Relaxed structures: Pm-3m BaSnO3(100) on Fm-3m CaS(100)

1 cell of BaSnO3(100) on 1 of CaS(100), with [001] along [011]; the film is strained by −2.5% and −2.5% in the plane and +1.8% along its normal. The learned potential PET-MAD placed the film on the substrate, for up to three pairs of terminations. DFT then relaxed up to 6 Å on each side of the interface, with the rest of the substrate held and the rest of the film rigid, and the same atoms of each slab alone.

The interface (5 Ba, 7 Ca, 15 O, 7 S and 5 Sn atoms), relaxed in r2SCAN+rVV10:
39
Lattice="4.0193 0 0 0 4.0193 0 0 0 51.84" pbc="T T F"
S 2.013 2.008 6.786
Ca 0.003 4.017 6.867
Ca 2.012 2.009 9.626
S 0.001 4.019 9.661
Ca 0 0 12.483
S 2.01 2.01 12.483
S 0 0 15.325
Ca 2.01 2.01 15.325
Ca 0 0 18.167
S 2.01 2.01 18.167
Ca 2.01 2.01 20.953
S 0.001 0.001 21.052
S 2.011 2.013 23.707
Ca 0.002 0.003 24.176
O 2.012 0.002 26.173
O 0.002 2.013 26.172
Sn 2.012 2.013 26.205
Ba 0.002 0.003 28.28
O 2.012 2.013 28.293
O 2.012 0.004 30.38
O 0.003 2.014 30.38
Sn 2.012 2.013 30.383
Ba 0.002 0.004 32.474
O 2.012 2.014 32.474
O 2.012 0.004 34.574
O 0.002 2.014 34.574
Sn 2.012 2.014 34.574
Ba 0.002 0.004 36.673
O 2.012 2.014 36.673
O 2.012 0.004 38.772
O 0.002 2.014 38.772
Sn 2.012 2.014 38.772
Ba 0 0.002 40.845
O 2.011 2.014 40.867
O 2.012 0.002 42.955
O 0.002 2.012 42.955
Sn 2.012 2.012 42.973
Ba 0.003 0.002 44.957
O 2.009 2.012 45.042

The strained slab of Pm-3m BaSnO3(100) alone (5 Ba, 15 O and 5 Sn atoms), relaxed in r2SCAN+rVV10:
25
Lattice="4.0193 0 0 0 4.0193 0 0 0 32" pbc="T T F"
O 2.013 0.006 6.583
O 0.004 2.015 6.583
Sn 2.013 2.015 6.627
Ba 0.004 0.006 8.63
O 2.013 2.015 8.673
O 2.014 0.006 10.761
O 0.004 2.016 10.761
Sn 2.013 2.016 10.77
Ba 0.004 0.007 12.858
O 2.013 2.016 12.858
O 2.013 0.007 14.957
O 0.004 2.016 14.957
Sn 2.013 2.016 14.957
Ba 0.004 0.007 17.056
O 2.013 2.016 17.056
O 2.013 0.007 19.155
O 0.004 2.016 19.155
Sn 2.013 2.016 19.155
Ba 0.001 0.005 21.229
O 2.013 2.017 21.25
O 2.014 0.005 23.338
O 0.003 2.015 23.338
Sn 2.013 2.015 23.356
Ba 0.004 0.005 25.34
O 2.011 2.014 25.425

The interface (5 Ba, 7 Ca, 15 O, 7 S and 5 Sn atoms), relaxed in r2SCAN+rVV10:
39
Lattice="4.0193 0 0 0 4.0193 0 0 0 51.84" pbc="T T F"
S 2.013 2.008 6.613
Ca 0.003 4.017 6.695
Ca 2.012 2.009 9.453
S 0.001 4.019 9.488
Ca 0 0 12.311
S 2.01 2.01 12.311
S 0 0 15.153
Ca 2.01 2.01 15.153
Ca 0 0 17.995
S 2.01 2.01 17.995
Ca 2.01 2.012 20.804
S 0.001 0.002 20.854
S 2.011 2.014 23.588
Ca 0.002 0.005 23.768
O 0.003 0.007 26.345
Ba 2.013 2.017 26.569
Sn 0.003 0.007 28.464
O 2.013 0.007 28.517
O 0.003 2.017 28.517
O 0.003 0.008 30.577
Ba 2.013 2.017 30.601
Sn 0.003 0.008 32.672
O 2.013 0.008 32.672
O 0.003 2.018 32.672
O 0.003 0.008 34.772
Ba 2.013 2.018 34.772
Sn 0.003 0.008 36.871
O 2.013 0.008 36.871
O 0.003 2.018 36.871
O 0.003 0.008 38.97
Ba 2.013 2.018 38.97
Sn 0.002 0.005 41.06
O 2.012 0.008 41.064
O 0.006 2.015 41.063
O 0.003 0.007 43.155
Ba 2.011 2.015 43.203
Sn 0.002 0.007 45.21
O 2.011 0.005 45.254
O 0.005 2.016 45.252

The strained slab of Pm-3m BaSnO3(100) alone (5 Ba, 15 O and 5 Sn atoms), relaxed in r2SCAN+rVV10:
25
Lattice="4.0193 0 0 0 4.0193 0 0 0 32" pbc="T T F"
O 0.004 0.013 6.575
Ba 2.015 2.022 6.667
Sn 0.005 0.013 8.64
O 2.014 0.013 8.665
O 0.005 2.022 8.665
O 0.005 0.013 10.751
Ba 2.014 2.023 10.765
Sn 0.005 0.013 12.844
O 2.015 0.013 12.844
O 0.005 2.023 12.844
O 0.005 0.013 14.943
Ba 2.015 2.023 14.943
Sn 0.005 0.013 17.043
O 2.015 0.013 17.043
O 0.005 2.023 17.043
O 0.005 0.013 19.142
Ba 2.015 2.023 19.142
Sn 0.004 0.011 21.231
O 2.014 0.014 21.235
O 0.008 2.021 21.235
O 0.005 0.013 23.327
Ba 2.013 2.02 23.375
Sn 0.004 0.012 25.382
O 2.013 0.011 25.426
O 0.007 2.022 25.424
